Relaxed structures from a DFT study of interstitial H in amorphous In-Ga-Zn oxide (In:Ga:Zn = 3:1:2)

They can include metastable forms and reference structures, such as a clean host or a free molecule. Learned potentials proposed many of the starting structures, and made any amorphous part.

A periodic cell (Ga12HIn36O96Zn24, charge -1), relaxed in r2SCAN:
169
Lattice="13.0442 0 0 0 13.0442 0 0 0 13.0442" pbc="T T T"
O 11.738 10.024 0.104
O 8.923 9.686 0.217
O 3.336 13.01 0.194
O 5.923 1.489 0.263
O 8.899 1.741 0.62
In 2.233 11.023 0.572
O 1.496 8.764 0.733
Ga 12.172 1.45 0.836
In 7.546 0.191 0.915
O 0.897 1.781 0.93
O 9.661 4.273 1.019
O 8.302 6.924 1.008
In 10.272 11.253 1.073
O 11.737 12.781 1.244
O 6.393 4.439 1.273
O 3.765 5.633 1.3
Ga 7.983 8.65 1.4
O 6.127 8.923 1.47
O 3.488 2.405 1.572
H 0.725 6.037 1.571
O 4.196 11.126 1.594
Zn 5.252 7.005 1.702
In 12.792 9.143 1.835
In 4.473 0.467 1.904
In 10.093 6.146 1.858
Ga 9.496 2.752 2.054
Zn 4.476 4.008 2.12
O 8.706 12.031 2.145
In 2.134 6.858 2.179
O 11.335 2.37 2.314
O 1.191 11.157 2.431
O 11.238 7.79 2.507
O 6.325 0.216 2.748
In 1.876 1.912 2.821
O 11.361 10.45 2.807
O 3.783 8.001 2.884
O 8.524 9.128 3.084
In 4.709 9.838 3.055
In 12.443 12.192 3.126
O 8.291 2.81 3.387
In 7.199 4.705 3.361
O 11.447 5.209 3.361
O 0.892 3.603 3.468
O 5.924 6.52 3.526
O 0.826 8.172 3.497
Ga 12.092 3.538 3.558
O 5.485 3.438 3.682
O 8.723 6.122 3.662
O 3.393 0.604 3.831
O 0.701 0.568 3.887
O 2.826 5.64 3.926
In 7.881 11.397 3.891
Zn 2.271 12.016 3.899
Zn 10.316 9.244 3.971
In 12.335 6.897 4.169
In 6.748 1.633 4.259
In 7.186 8.012 4.277
O 6.296 10.127 4.325
O 3.4 10.499 4.553
Zn 1.846 9.259 4.728
Ga 1.752 4.507 4.84
O 11.348 12.767 4.79
In 4.105 6.954 4.902
O 7.838 0.029 5.147
O 11.906 3.001 5.319
O 9.255 10.493 5.294
Zn 4.806 3.922 5.43
O 11.494 8.436 5.353
O 2.884 3.304 5.629
Zn 8.896 5.782 5.593
In 12.605 1.104 5.724
O 7.479 4.424 5.653
O 0.425 5.56 5.709
O 0.964 10.807 5.708
O 5.445 8.247 5.91
O 5.545 2.069 6.008
O 2.615 8.024 5.989
In 3.458 1.318 6.083
O 8.073 7.64 6.075
In 4.6 10.179 6.306
In 10.3 12.089 6.386
O 4.843 5.573 6.462
O 1.395 0.671 6.594
Zn 12.047 4.439 6.609
Zn 12.635 9.693 6.553
O 10.504 5.728 6.706
O 3.644 12.19 6.751
Zn 1.276 6.988 6.9
Ga 1.76 11.913 6.944
Zn 7.328 12.597 6.939
In 8.233 9.63 6.99
Zn 11.02 7.574 7.108
O 6.379 10.958 7.183
In 7.108 3.169 7.256
O 11.165 0.784 7.364
In 6.367 6.983 7.416
O 11.835 11.109 7.646
O 12.87 8.07 7.658
O 7.739 1.21 7.766
O 9.036 11.472 7.91
Zn 10.185 2.207 8.037
O 9.807 8.664 8.09
Zn 4 5.323 8.193
O 3.641 1.557 8.284
O 8.095 6.085 8.338
O 8.896 3.539 8.409
O 11.515 3.858 8.405
Ga 9.887 5.11 8.412
O 2.27 6.401 8.441
O 4.041 9.759 8.377
O 7.151 8.684 8.62
Zn 3.884 12.768 8.618
O 6.004 4.046 8.819
O 1.528 11.832 8.764
Zn 12.585 12.635 8.784
Zn 3.314 8.02 8.865
O 4.993 6.906 9.137
In 10.498 10.377 9.173
O 3.094 4.009 9.278
In 5.891 10.358 9.263
O 0.076 1.323 9.37
Ga 8.678 7.665 9.45
In 1.962 2.103 9.479
O 10.279 6.478 9.649
Zn 0.1 8.139 9.581
In 7.766 0.708 9.733
Zn 7.324 4.989 9.897
In 4.723 2.927 10.024
O 7.3 11.785 9.978
O 1.894 8.741 10.142
In 1.685 5.356 10.219
O 4.362 11.844 10.178
In 12.128 2.877 10.291
In 2.512 10.729 10.306
O 11.379 12.069 10.382
O 9.511 1.534 10.476
O 12.989 6.431 10.532
O 11.886 9.335 10.465
O 6.06 1.442 10.55
O 9.167 9.297 10.568
O 0.959 3.501 10.809
Zn 5.904 7.534 10.783
O 7.692 6.706 10.853
O 3.271 1.614 11.095
Ga 11.329 5.966 11.11
O 10.857 4.207 11.175
O 6.195 9.451 11.217
Ga 10.484 0.253 11.429
Zn 12.583 10.844 11.531
In 7.959 10.726 11.621
O 2.78 6.38 11.663
In 4.883 0.19 11.752
O 7.581 4.02 11.76
O 1.245 11.508 11.819
O 4.784 3.964 11.933
Zn 2.186 8.196 12.051
In 10.519 8.68 12.072
O 11.461 1.673 12.178
In 9.448 3.147 12.19
O 3.401 9.845 12.158
O 9.306 12.259 12.388
Ga 4.155 5.587 12.53
O 5.547 6.806 12.635
Zn 7.404 5.913 12.718
O 10.865 6.785 12.679
O 6.395 11.86 12.749
Zn 2.44 1.752 12.832
Ga 6.242 3.266 12.898
In 5.237 10.083 12.99

A periodic cell (Ga12HIn36O96Zn24, charge -1), relaxed in HSE06:
169
Lattice="13.0442 0 0 0 13.0442 0 0 0 13.0442" pbc="T T T"
O 11.705 10.021 0.107
O 5.931 1.499 0.229
O 8.908 9.684 0.213
O 3.356 13.003 0.19
O 8.891 1.74 0.627
In 2.231 11 0.585
O 1.46 8.826 0.713
Ga 12.155 1.443 0.842
In 7.53 0.201 0.92
O 0.88 1.775 0.92
O 9.661 4.271 1.023
O 8.309 6.926 1.013
In 10.258 11.253 1.081
O 6.386 4.424 1.293
O 3.779 5.635 1.307
O 11.712 12.781 1.265
Ga 7.982 8.65 1.403
H 0.756 6.081 1.523
O 6.126 8.927 1.455
O 3.474 2.401 1.574
O 4.191 11.113 1.599
Zn 5.267 7 1.708
In 12.762 9.098 1.811
In 4.459 0.481 1.895
In 10.072 6.13 1.886
Ga 9.484 2.755 2.058
Zn 4.484 3.992 2.116
O 8.664 11.999 2.131
In 2.156 6.825 2.22
O 11.325 2.384 2.306
O 1.221 11.196 2.443
O 11.236 7.767 2.501
O 6.302 0.269 2.722
In 1.855 1.908 2.804
O 11.376 10.435 2.789
O 3.785 7.995 2.893
In 4.713 9.824 3.046
O 8.528 9.097 3.092
In 12.462 12.173 3.115
O 8.276 2.805 3.383
In 7.189 4.698 3.375
O 11.477 5.213 3.352
Ga 12.105 3.538 3.545
O 0.904 3.61 3.457
O 5.94 6.536 3.538
O 0.821 8.161 3.481
O 5.481 3.45 3.697
O 8.728 6.076 3.666
O 0.644 0.616 3.85
O 3.368 0.61 3.806
O 2.836 5.636 3.945
In 7.893 11.397 3.904
Zn 2.325 12.002 3.877
Zn 10.324 9.248 3.972
In 12.339 6.898 4.163
In 6.725 1.647 4.253
In 7.173 8.033 4.29
O 6.305 10.13 4.293
O 3.428 10.479 4.559
Zn 1.864 9.237 4.724
Ga 1.752 4.499 4.841
O 11.382 12.697 4.803
In 4.115 6.953 4.916
O 7.79 0.035 5.116
O 11.914 2.989 5.3
O 9.253 10.5 5.299
Zn 4.799 3.922 5.449
O 11.501 8.421 5.351
O 2.876 3.303 5.643
Zn 8.866 5.772 5.607
In 12.598 1.091 5.69
O 7.47 4.392 5.661
O 0.425 5.545 5.707
O 0.987 10.761 5.732
O 5.443 8.261 5.905
O 5.529 2.065 6.011
O 2.603 7.981 5.975
In 3.441 1.326 6.104
O 8.064 7.653 6.072
In 4.634 10.204 6.3
In 10.354 12.051 6.409
O 1.383 0.638 6.547
O 4.852 5.587 6.473
Zn 12.032 4.427 6.592
Zn 12.655 9.672 6.577
O 10.494 5.719 6.704
O 3.648 12.201 6.736
Zn 1.273 6.962 6.911
Ga 1.771 11.901 6.931
Zn 7.353 12.604 6.921
In 8.251 9.633 7.001
Zn 11.02 7.564 7.106
O 6.41 10.958 7.174
O 11.174 0.779 7.336
In 7.099 3.158 7.266
In 6.362 7.014 7.423
O 12.868 8.05 7.669
O 11.864 11.096 7.676
O 7.74 1.209 7.775
O 9.07 11.456 7.907
Zn 10.191 2.21 7.997
O 9.816 8.664 8.095
Zn 4.01 5.346 8.214
O 3.585 1.559 8.286
O 8.084 6.092 8.326
O 4.082 9.767 8.347
O 8.893 3.537 8.389
O 11.504 3.841 8.398
Ga 9.882 5.1 8.402
O 2.277 6.415 8.463
O 7.162 8.697 8.619
Zn 3.797 12.763 8.632
O 6.007 4.025 8.831
O 1.584 11.853 8.763
Zn 12.605 12.648 8.803
Zn 3.322 8.047 8.857
O 5.003 6.929 9.135
In 10.511 10.371 9.185
O 3.107 4.028 9.305
In 5.9 10.376 9.256
O 0.083 1.346 9.378
Ga 8.682 7.662 9.438
In 1.958 2.14 9.498
O 10.267 6.455 9.643
Zn 0.107 8.145 9.594
In 7.746 0.714 9.736
Zn 7.326 4.993 9.886
In 4.716 2.937 10.043
O 7.31 11.789 9.974
O 1.908 8.768 10.142
In 1.693 5.38 10.232
O 4.347 11.845 10.184
In 12.127 2.89 10.289
In 2.508 10.745 10.346
O 11.38 12.078 10.386
O 6.025 1.424 10.511
O 9.47 1.524 10.51
O 12.985 6.428 10.528
O 11.885 9.34 10.474
O 9.17 9.306 10.566
O 0.944 3.534 10.784
O 7.694 6.712 10.836
Zn 5.917 7.557 10.788
O 3.26 1.627 11.097
Ga 11.326 5.964 11.103
O 10.861 4.199 11.187
O 6.192 9.477 11.214
Ga 10.471 0.252 11.432
In 7.96 10.733 11.618
Zn 12.568 10.851 11.555
In 4.878 0.197 11.744
O 2.777 6.383 11.686
O 7.595 4.026 11.772
O 1.242 11.498 11.843
O 4.796 3.975 11.938
Zn 2.191 8.205 12.06
In 10.505 8.687 12.068
O 11.452 1.665 12.18
In 9.451 3.144 12.2
O 3.413 9.846 12.175
O 9.314 12.243 12.391
Ga 4.162 5.593 12.538
O 5.558 6.797 12.63
Zn 7.426 5.932 12.7
O 10.857 6.8 12.653
O 6.395 11.873 12.742
Zn 2.436 1.736 12.84
Ga 6.252 3.28 12.902
In 5.245 10.107 12.992

A periodic cell (Ga12HIn36O96Zn24, charge +1), relaxed in r2SCAN:
169
Lattice="13.0442 0 0 0 13.0442 0 0 0 13.0442" pbc="T T T"
O 11.807 9.977 0.081
O 3.39 0.059 0.198
O 8.981 9.648 0.166
O 5.952 1.461 0.31
In 2.294 11.322 0.528
O 8.941 1.665 0.569
O 1.272 7.985 0.733
Ga 12.205 1.407 0.795
In 7.585 0.135 0.884
O 0.935 1.714 0.917
O 9.665 4.173 0.956
O 8.265 6.869 0.992
In 10.304 11.206 1.036
O 11.76 12.738 1.23
O 6.354 4.431 1.271
O 3.681 5.631 1.29
Ga 8.028 8.63 1.343
O 6.191 8.943 1.441
O 3.507 2.425 1.564
O 4.245 11.215 1.629
In 10.058 6.02 1.745
Zn 5.327 7.01 1.667
In 12.928 9.179 1.769
In 4.558 0.521 1.927
Ga 9.521 2.665 2.011
Zn 4.484 4.019 2.108
O 8.742 11.971 2.124
In 2.255 6.919 2.231
O 11.373 2.341 2.276
O 11.245 7.738 2.285
O 1.185 11.006 2.301
H 10.472 8.314 2.468
O 6.409 0.194 2.812
In 1.904 1.893 2.812
O 11.409 10.372 2.796
O 3.886 8.057 2.886
O 8.841 8.922 2.976
In 4.792 9.898 3.071
In 12.446 12.15 3.112
O 11.601 5.262 3.154
O 8.31 2.792 3.33
In 7.218 4.685 3.319
O 0.946 3.638 3.366
O 0.798 8.075 3.45
Ga 12.142 3.556 3.462
O 5.982 6.527 3.499
O 8.8 6.037 3.638
O 5.491 3.446 3.679
O 0.773 0.454 3.845
O 3.432 0.619 3.82
O 2.786 5.72 3.919
In 7.79 11.601 3.88
Zn 2.296 12.024 3.915
In 12.273 6.888 4.227
In 7.357 7.979 4.151
Zn 10.317 9.587 4.21
O 6.499 10.029 4.172
In 6.774 1.704 4.295
O 3.399 10.504 4.521
Zn 1.824 9.252 4.677
Ga 1.738 4.52 4.805
O 11.354 12.719 4.782
In 4.166 6.998 4.888
O 7.874 0.128 5.231
O 11.986 3.03 5.224
O 11.464 8.464 5.318
O 9.139 10.629 5.302
Zn 4.8 3.93 5.422
O 2.872 3.316 5.575
O 7.497 4.345 5.626
Zn 8.853 5.754 5.611
In 12.569 1.105 5.698
O 0.407 5.578 5.676
O 0.939 10.787 5.661
O 5.43 8.322 5.932
O 5.52 2.079 6.021
O 8.061 7.653 6.028
O 2.631 8.075 5.956
In 3.444 1.324 6.086
O 4.845 5.595 6.426
In 4.426 10.118 6.399
In 10.194 12.218 6.404
O 1.364 0.674 6.554
Zn 12.037 4.412 6.584
Zn 12.621 9.734 6.592
O 10.511 5.738 6.66
O 3.579 12.151 6.754
Zn 1.298 7.016 6.871
Ga 1.698 11.917 6.916
In 8.142 9.661 6.964
Zn 7.23 12.616 6.977
Zn 10.995 7.586 7.111
O 6.274 10.972 7.166
O 11.081 0.882 7.293
In 7.073 3.167 7.274
In 6.346 7.019 7.392
O 12.859 8.081 7.622
O 11.777 11.167 7.611
O 7.732 1.224 7.792
O 8.963 11.495 7.919
O 9.764 8.7 8.029
Zn 10.081 2.222 8.094
Zn 4.017 5.306 8.179
O 3.627 1.512 8.267
O 8.088 6.119 8.273
O 11.47 3.855 8.365
Ga 9.886 5.123 8.379
O 2.259 6.384 8.406
O 8.822 3.596 8.504
O 3.953 9.744 8.479
O 7.118 8.706 8.61
Zn 3.811 12.721 8.63
O 1.491 11.786 8.741
O 5.952 4.071 8.801
Zn 12.598 12.602 8.798
Zn 3.295 7.96 8.951
O 4.985 6.898 9.123
In 10.456 10.39 9.136
O 3.078 3.978 9.231
O 0.062 1.319 9.291
In 5.848 10.352 9.269
Ga 8.66 7.673 9.408
In 1.955 2.08 9.461
O 10.279 6.502 9.598
Zn 0.08 8.104 9.556
In 7.751 0.676 9.745
Zn 7.359 4.957 9.832
In 4.711 2.932 10.029
O 7.235 11.773 10.002
In 12.121 2.851 10.25
In 1.668 5.314 10.172
O 1.861 8.701 10.196
O 4.31 11.825 10.218
In 2.488 10.678 10.3
O 9.518 1.502 10.439
O 11.881 9.339 10.415
O 11.374 12.05 10.36
O 12.974 6.397 10.5
O 9.157 9.276 10.537
O 6.088 1.481 10.589
O 0.948 3.465 10.799
O 7.675 6.682 10.801
Zn 5.887 7.506 10.775
O 3.281 1.611 11.072
O 10.829 4.172 11.116
Ga 11.307 5.928 11.058
O 6.124 9.428 11.224
Ga 10.484 0.226 11.416
Zn 12.586 10.841 11.485
O 2.832 6.33 11.561
In 7.937 10.677 11.607
In 4.916 0.193 11.736
O 7.565 4.002 11.755
O 1.236 11.552 11.779
O 4.756 3.917 11.966
In 10.561 8.65 12.011
O 11.483 1.634 12.146
In 9.428 3.096 12.127
Zn 2.145 8.09 12.063
O 3.255 9.799 12.357
O 9.31 12.211 12.361
Ga 4.144 5.559 12.522
Zn 7.411 5.895 12.647
O 10.804 6.733 12.623
O 5.538 6.775 12.652
O 6.39 11.829 12.744
Zn 2.488 1.85 12.817
Ga 6.241 3.244 12.9
In 5.189 10.07 13.002

A periodic cell (Ga12HIn36O96Zn24, charge +1), relaxed in HSE06:
169
Lattice="13.0442 0 0 0 13.0442 0 0 0 13.0442" pbc="T T T"
O 11.778 9.964 0.106
O 3.387 0.06 0.194
O 8.957 9.629 0.196
O 5.946 1.473 0.274
In 2.3 11.321 0.532
O 8.927 1.656 0.566
O 1.283 7.998 0.742
Ga 12.18 1.394 0.799
In 7.559 0.146 0.887
O 0.912 1.698 0.911
O 9.683 4.157 0.941
O 8.287 6.866 0.991
In 10.274 11.198 1.05
O 6.338 4.435 1.287
O 3.697 5.662 1.293
O 11.723 12.731 1.252
Ga 8.012 8.607 1.387
O 6.17 8.947 1.448
O 3.488 2.434 1.56
O 4.237 11.22 1.604
Zn 5.343 7.001 1.678
In 10.058 5.989 1.763
In 12.921 9.17 1.77
In 4.545 0.548 1.909
Ga 9.504 2.664 2.006
Zn 4.47 4.025 2.117
O 8.692 11.951 2.111
In 2.26 6.932 2.231
O 11.358 2.342 2.27
O 11.236 7.726 2.273
O 1.164 10.985 2.271
H 10.492 8.323 2.445
O 6.385 0.243 2.78
In 1.885 1.861 2.789
O 11.375 10.348 2.797
O 3.88 8.054 2.919
In 4.734 9.909 3.04
O 11.685 5.271 3.108
O 8.73 8.905 3.053
In 12.435 12.114 3.102
O 8.279 2.781 3.306
In 7.222 4.697 3.319
O 0.956 3.587 3.386
Ga 12.15 3.552 3.443
O 0.795 8.073 3.443
O 6.015 6.56 3.514
O 8.885 5.894 3.605
O 5.488 3.479 3.691
O 0.762 0.417 3.812
O 3.417 0.628 3.783
O 2.777 5.706 3.897
In 7.785 11.637 3.889
Zn 2.293 12.038 3.923
In 12.288 6.884 4.216
Zn 10.268 9.544 4.217
O 6.392 10.162 4.192
In 6.741 1.733 4.278
In 7.18 8.13 4.255
O 3.39 10.508 4.526
Zn 1.841 9.228 4.707
Ga 1.741 4.506 4.797
O 11.393 12.661 4.801
In 4.14 6.98 4.897
O 7.819 0.167 5.197
O 11.972 3.005 5.194
O 11.463 8.44 5.312
O 9.127 10.652 5.313
Zn 4.811 3.946 5.445
O 2.88 3.337 5.608
O 7.487 4.339 5.639
Zn 8.841 5.77 5.569
In 12.563 1.094 5.676
O 0.397 5.548 5.664
O 0.958 10.749 5.699
O 2.602 7.993 5.943
O 5.439 8.335 5.876
O 5.513 2.09 6.029
O 8.065 7.685 6.018
In 3.436 1.353 6.113
In 4.538 10.207 6.341
O 4.859 5.628 6.435
In 10.282 12.164 6.442
O 1.36 0.65 6.505
Zn 12.002 4.383 6.554
Zn 12.643 9.706 6.619
O 10.495 5.725 6.652
O 3.602 12.186 6.726
Zn 1.275 6.959 6.885
Ga 1.727 11.912 6.901
In 8.198 9.678 7.006
Zn 7.295 12.644 6.956
Zn 10.997 7.565 7.107
O 6.343 10.997 7.169
O 11.079 0.885 7.258
In 7.072 3.17 7.279
In 6.359 7.046 7.39
O 12.856 8.054 7.637
O 11.826 11.146 7.661
O 7.79 1.243 7.808
O 9.03 11.481 7.939
Zn 10.028 2.196 8.072
O 9.794 8.697 8.052
Zn 4.037 5.333 8.203
O 3.578 1.514 8.274
O 11.439 3.822 8.343
O 8.086 6.138 8.257
Ga 9.882 5.112 8.362
O 2.269 6.398 8.426
O 4.02 9.766 8.388
O 8.799 3.612 8.526
O 7.139 8.721 8.604
Zn 3.743 12.718 8.64
O 1.566 11.811 8.739
O 5.952 4.058 8.806
Zn 12.652 12.592 8.846
Zn 3.307 8.008 8.877
O 4.998 6.938 9.099
In 10.49 10.373 9.173
O 0.079 1.33 9.296
O 3.097 3.999 9.257
In 5.862 10.363 9.26
Ga 8.673 7.661 9.406
In 1.957 2.118 9.478
O 10.275 6.472 9.592
Zn 0.093 8.107 9.574
In 7.732 0.667 9.753
Zn 7.387 4.941 9.813
In 4.711 2.948 10.049
O 7.258 11.76 9.998
In 12.116 2.858 10.219
In 1.683 5.337 10.182
O 1.895 8.727 10.18
O 4.298 11.817 10.222
In 2.489 10.691 10.338
O 11.391 12.047 10.378
O 6.042 1.444 10.532
O 9.488 1.478 10.46
O 12.977 6.391 10.495
O 11.886 9.325 10.45
O 9.168 9.271 10.556
O 0.927 3.498 10.759
O 7.679 6.674 10.782
Zn 5.903 7.515 10.766
O 3.271 1.63 11.079
O 10.84 4.156 11.116
Ga 11.312 5.917 11.05
O 6.128 9.444 11.218
Ga 10.475 0.215 11.42
Zn 12.566 10.834 11.534
O 2.831 6.327 11.586
In 7.943 10.67 11.614
In 4.898 0.199 11.729
O 7.58 3.993 11.769
O 1.231 11.528 11.8
O 4.77 3.932 11.969
In 10.543 8.64 12.039
O 11.473 1.619 12.146
In 9.438 3.086 12.129
Zn 2.168 8.097 12.064
O 3.271 9.809 12.367
O 9.324 12.179 12.36
Ga 4.161 5.571 12.529
Zn 7.436 5.912 12.629
O 10.806 6.727 12.604
O 5.556 6.777 12.64
O 6.387 11.841 12.73
Zn 2.478 1.852 12.825
Ga 6.249 3.263 12.912
In 5.205 10.082 12.994

A periodic cell (Ga12HIn36O96Zn24, charge +1), relaxed in r2SCAN:
169
Lattice="13.0442 0 0 0 13.0442 0 0 0 13.0442" pbc="T T T"
O 3.351 0.081 0.15
O 11.767 9.985 0.095
O 5.943 1.475 0.219
O 8.926 9.652 0.212
In 2.226 11.352 0.539
O 8.872 1.76 0.639
O 1.22 7.991 0.731
Ga 12.224 1.396 0.78
In 7.569 0.158 0.864
O 0.945 1.729 0.898
O 9.667 4.262 0.977
O 8.236 6.89 1.058
In 10.279 11.22 1.057
O 11.763 12.74 1.214
O 6.343 4.407 1.266
O 3.695 5.658 1.286
Ga 7.96 8.643 1.404
O 6.106 8.995 1.443
O 3.509 2.449 1.549
O 4.202 11.275 1.586
Zn 5.28 7.073 1.658
In 10.125 6.141 1.787
In 12.789 9.087 1.811
In 4.53 0.527 1.865
Ga 9.616 2.746 1.989
Zn 4.466 4.031 2.117
O 8.712 12.011 2.12
In 2.229 6.932 2.22
O 11.412 2.339 2.269
O 1.171 11.024 2.324
O 11.189 7.8 2.527
O 6.38 0.295 2.725
In 1.913 1.867 2.794
O 11.353 10.419 2.794
O 3.858 8.065 2.904
In 4.688 9.948 3.015
O 11.681 5.231 3.115
O 8.472 9.111 3.1
In 12.437 12.141 3.11
In 7.173 4.817 3.219
O 0.973 3.58 3.416
O 8.461 2.741 3.457
Ga 12.177 3.544 3.473
O 5.97 6.586 3.495
O 0.834 8.073 3.467
O 8.892 5.854 3.607
O 5.557 3.489 3.688
O 0.764 0.458 3.843
O 3.441 0.626 3.8
O 2.803 5.668 3.878
In 7.889 11.473 3.889
Zn 2.268 12.034 3.892
Zn 10.279 9.23 3.954
In 12.277 6.887 4.196
In 6.648 1.635 4.304
H 8.727 3.168 4.311
In 7.049 8.192 4.331
O 6.244 10.265 4.323
O 3.346 10.511 4.52
Zn 1.82 9.238 4.72
Ga 1.75 4.51 4.82
O 11.338 12.774 4.757
In 4.105 6.971 4.9
O 7.815 0.091 5.153
O 11.91 3.012 5.22
O 9.231 10.519 5.284
Zn 4.797 3.918 5.435
O 11.468 8.437 5.353
O 2.894 3.328 5.615
O 7.758 4.128 5.561
Zn 8.882 5.776 5.56
In 12.568 1.114 5.701
O 0.406 5.532 5.685
O 0.919 10.773 5.678
O 5.426 8.306 5.891
O 5.511 2.092 6.047
O 8.053 7.616 6.01
O 2.586 7.987 5.954
In 3.424 1.323 6.106
In 4.595 10.257 6.273
O 4.91 5.592 6.412
In 10.315 12.098 6.384
O 1.352 0.663 6.559
Zn 12.021 4.393 6.582
Zn 12.609 9.677 6.562
O 10.505 5.717 6.679
O 3.596 12.192 6.713
Zn 1.253 6.959 6.885
Ga 1.711 11.897 6.901
In 8.243 9.646 6.989
Zn 7.367 12.609 6.952
Zn 11.014 7.553 7.117
O 6.38 10.99 7.177
O 11.124 0.819 7.335
In 7.126 3.161 7.277
In 6.365 7.033 7.42
O 11.841 11.12 7.648
O 12.863 8.055 7.654
O 7.864 1.228 7.767
O 9.04 11.485 7.91
Zn 10.057 2.155 8.114
O 9.805 8.669 8.072
Zn 4.03 5.334 8.168
O 3.614 1.509 8.276
O 8.1 6.107 8.278
O 4.024 9.767 8.331
O 11.468 3.824 8.367
Ga 9.898 5.102 8.396
O 2.282 6.407 8.41
O 8.831 3.586 8.571
O 7.154 8.707 8.601
Zn 3.735 12.701 8.633
O 1.565 11.838 8.741
O 5.971 4.08 8.767
Zn 3.298 8.034 8.832
Zn 12.577 12.639 8.774
O 4.984 6.928 9.102
O 3.083 3.998 9.205
In 5.856 10.356 9.238
In 10.489 10.377 9.17
O 0.069 1.315 9.348
Ga 8.679 7.658 9.425
In 1.952 2.103 9.452
O 10.28 6.476 9.633
Zn 0.092 8.122 9.573
In 7.758 0.662 9.728
Zn 7.388 4.937 9.835
In 4.712 2.942 9.984
O 7.264 11.757 9.983
In 1.69 5.341 10.171
O 1.892 8.727 10.167
O 4.298 11.803 10.214
In 12.125 2.872 10.254
In 2.455 10.707 10.343
O 11.363 12.058 10.372
O 6.067 1.464 10.498
O 9.501 1.51 10.459
O 12.996 6.422 10.535
O 11.883 9.33 10.453
O 9.151 9.286 10.559
O 0.958 3.493 10.79
O 7.671 6.692 10.802
Zn 5.877 7.511 10.768
O 3.287 1.645 11.054
Ga 11.331 5.951 11.095
O 10.866 4.192 11.161
O 6.099 9.438 11.205
Ga 10.471 0.232 11.423
Zn 12.556 10.848 11.521
O 2.833 6.351 11.577
In 7.918 10.68 11.624
In 4.898 0.212 11.695
O 7.583 4.031 11.755
O 1.192 11.597 11.785
O 4.773 3.95 11.924
In 10.521 8.667 12.05
In 9.44 3.127 12.146
Zn 2.107 8.099 12.06
O 11.447 1.654 12.164
O 3.197 9.821 12.374
O 9.277 12.246 12.383
Ga 4.158 5.579 12.516
Zn 7.446 5.945 12.65
O 5.554 6.792 12.654
O 10.814 6.761 12.661
O 6.366 11.845 12.723
Zn 2.48 1.88 12.785
Ga 6.242 3.259 12.86
In 5.145 10.106 12.961
